Mg5Ge2Se (P-62m)

This crystal was modelled from Mg5C2Se (P-62m; itself a randomly generated crystal) by replacing C by Ge.

PBEsol: plane-wave DFT (VASP), gave the structure
SevenNet-l3i5: machine-learned potential, relaxed for itself

Computing times, on virtual CPUs of a shared server
Method | k-points | One run
PBEsol (VASP) | 6×6×8 | 2.6 min on 1 CPU
SCAN (VASP) | 6×6×8 | 8.9 min on 1 CPU
HSE06+D3(BJ) (VASP) | 3×3×5 | 5.9 min on 2 CPUs
SevenNet-l3i5 | n/a | under 1 s on 1 CPU
One run is the wall time to compute the 8-atom cell from scratch, at fixed geometry with those k-points, plus any analysis of its bands, orbitals and charges, which differs between methods.

A machine-learned potential finds that this structure, once disturbed, distorts and gains at least 298 meV per atom. The density of states is a broadened average over interpolated bands, and can be 20% or more from the value at the Fermi level itself.

The crystal is hexagonal (P-62m). Its primitive cell in POSCAR format:
Mg5Ge2Se
1.0
7.031 0 0
-3.5155 6.089 0
0 0 4.8589
Ge Mg Se
2 5 1
Direct
0.6667 0.3333 0.5
0.3333 0.6667 0.5
0 0.2614 0.5
0.7386 0.7386 0.5
0.6667 0.3333 0
0.3333 0.6667 0
0.2614 0 0.5
0 0 0

At 0 K, SevenNet-l3i5 finds it unstable, with imaginary vibration at the zone centre (down to 122i cm⁻¹).

Property | Method and value
Formation energy (eV/atom) | PBEsol gives −0.045, SevenNet-l3i5 gives −0.102
Volume per atom (Å³) | PBEsol gives 26.00, SevenNet-l3i5 gives 26.54
Density of states at E_F (states/eV per atom) | PBEsol gives 0.32

It has no band gap in PBEsol.